Relaxed structures: RbPbRhF6

Hydrostatic pressure was applied to RbPbRhF6. The atoms and the lattice relaxed at each pressure.

RbPbRhF6 (F-43m), unstable to distortion according to a learned potential, relaxed in OFR2 (VASP):
{"group": "F-43m", "cell": {"a": 8.029}, "sites": [["F", "24g", 0.0048, 0.25, 0.25], ["Pb", "4b", 0, 0, 0.5], ["Rb", "4a", 0, 0, 0], ["Rh", "4c", 0.25, 0.25, 0.25]]}

RbPbRhF6 (F-43m), unstable to distortion according to a learned potential, relaxed in LDA (SIESTA):
{"group": "F-43m", "cell": {"a": 7.898}, "sites": [["F", "24g", 0.0028, 0.25, 0.25], ["Pb", "4b", 0, 0, 0.5], ["Rb", "4a", 0, 0, 0], ["Rh", "4c", 0.25, 0.25, 0.25]]}

RbPbRhF6 (F-43m), at 2 GPa, relaxed in HSE06 (VASP):
{"group": "F-43m", "cell": {"a": 8.073}, "sites": [["F", "24g", 0.0075, 0.25, 0.25], ["Pb", "4b", 0, 0, 0.5], ["Rb", "4a", 0, 0, 0], ["Rh", "4c", 0.25, 0.25, 0.25]]}

RbPbRhF6 (F-43m), at 2 GPa, relaxed in PBEsol (ABINIT):
{"group": "F-43m", "cell": {"a": 7.974}, "sites": [["F", "24g", 0.004, 0.25, 0.25], ["Pb", "4b", 0, 0, 0.5], ["Rb", "4a", 0, 0, 0], ["Rh", "4c", 0.25, 0.25, 0.25]]}

RbPbRhF6 (F-43m), at 2 GPa, relaxed in r2SCAN (VASP):
{"group": "F-43m", "cell": {"a": 7.992}, "sites": [["F", "24g", 0.0035, 0.25, 0.25], ["Pb", "4b", 0, 0, 0.5], ["Rb", "4a", 0, 0, 0], ["Rh", "4c", 0.25, 0.25, 0.25]]}

RbPbRhF6 (F-43m), at 2 GPa, relaxed in OFR2 (VASP):
{"group": "F-43m", "cell": {"a": 7.933}, "sites": [["F", "24g", 0.0023, 0.25, 0.25], ["Pb", "4b", 0, 0, 0.5], ["Rb", "4a", 0, 0, 0], ["Rh", "4c", 0.25, 0.25, 0.25]]}

RbPbRhF6 (F-43m), at 2 GPa, relaxed in LDA (SIESTA):
{"group": "F-43m", "cell": {"a": 7.817}, "sites": [["F", "24g", 0.0006, 0.25, 0.25], ["Pb", "4b", 0, 0, 0.5], ["Rb", "4a", 0, 0, 0], ["Rh", "4c", 0.25, 0.25, 0.25]]}

RbPbRhF6 (F-43m), at 4 GPa, relaxed in HSE06 (VASP):
{"group": "F-43m", "cell": {"a": 7.98}, "sites": [["F", "24g", 0.0051, 0.25, 0.25], ["Pb", "4b", 0, 0, 0.5], ["Rb", "4a", 0, 0, 0], ["Rh", "4c", 0.25, 0.25, 0.25]]}

RbPbRhF6 (F-43m), at 4 GPa, relaxed in PBEsol (ABINIT):
{"group": "F-43m", "cell": {"a": 7.887}, "sites": [["F", "24g", 0.0017, 0.25, 0.25], ["Pb", "4b", 0, 0, 0.5], ["Rb", "4a", 0, 0, 0], ["Rh", "4c", 0.25, 0.25, 0.25]]}

RbPbRhF6 (F-43m), at 4 GPa, relaxed in r2SCAN (VASP):
{"group": "F-43m", "cell": {"a": 7.911}, "sites": [["F", "24g", 0.0015, 0.25, 0.25], ["Pb", "4b", 0, 0, 0.5], ["Rb", "4a", 0, 0, 0], ["Rh", "4c", 0.25, 0.25, 0.25]]}

RbPbRhF6 (F-43m), at 4 GPa, relaxed in OFR2 (VASP):
{"group": "F-43m", "cell": {"a": 7.854}, "sites": [["F", "24g", 0.0003, 0.25, 0.25], ["Pb", "4b", 0, 0, 0.5], ["Rb", "4a", 0, 0, 0], ["Rh", "4c", 0.25, 0.25, 0.25]]}

RbPbRhF6 (F-43m), at 4 GPa, relaxed in LDA (SIESTA):
{"group": "F-43m", "cell": {"a": 7.747}, "sites": [["F", "24g", 0.0013, 0.25, 0.75], ["Pb", "4b", 0, 0, 0.5], ["Rb", "4a", 0, 0, 0], ["Rh", "4c", 0.25, 0.25, 0.25]]}

RbPbRhF6 (F-43m), at 6 GPa, relaxed in HSE06 (VASP):
{"group": "F-43m", "cell": {"a": 7.901}, "sites": [["F", "24g", 0.0031, 0.25, 0.25], ["Pb", "4b", 0, 0, 0.5], ["Rb", "4a", 0, 0, 0], ["Rh", "4c", 0.25, 0.25, 0.25]]}

RbPbRhF6 (F-43m), at 6 GPa, relaxed in PBEsol (ABINIT):
{"group": "F-43m", "cell": {"a": 7.815}, "sites": [["F", "24g", 0.0001, 0.25, 0.75], ["Pb", "4b", 0, 0, 0.5], ["Rb", "4a", 0, 0, 0], ["Rh", "4c", 0.25, 0.25, 0.25]]}

RbPbRhF6 (F-43m), at 6 GPa, relaxed in r2SCAN (VASP):
{"group": "F-43m", "cell": {"a": 7.842}, "sites": [["F", "24g", 0.0003, 0.25, 0.75], ["Pb", "4b", 0, 0, 0.5], ["Rb", "4a", 0, 0, 0], ["Rh", "4c", 0.25, 0.25, 0.25]]}

RbPbRhF6 (F-43m), at 6 GPa, relaxed in OFR2 (VASP):
{"group": "F-43m", "cell": {"a": 7.786}, "sites": [["F", "24g", 0.0015, 0.25, 0.75], ["Pb", "4b", 0, 0, 0.5], ["Rb", "4a", 0, 0, 0], ["Rh", "4c", 0.25, 0.25, 0.25]]}

RbPbRhF6 (F-43m), at 6 GPa, relaxed in LDA (SIESTA):
{"group": "F-43m", "cell": {"a": 7.69}, "sites": [["F", "24g", 0.0027, 0.25, 0.75], ["Pb", "4b", 0, 0, 0.5], ["Rb", "4a", 0, 0, 0], ["Rh", "4c", 0.25, 0.25, 0.25]]}
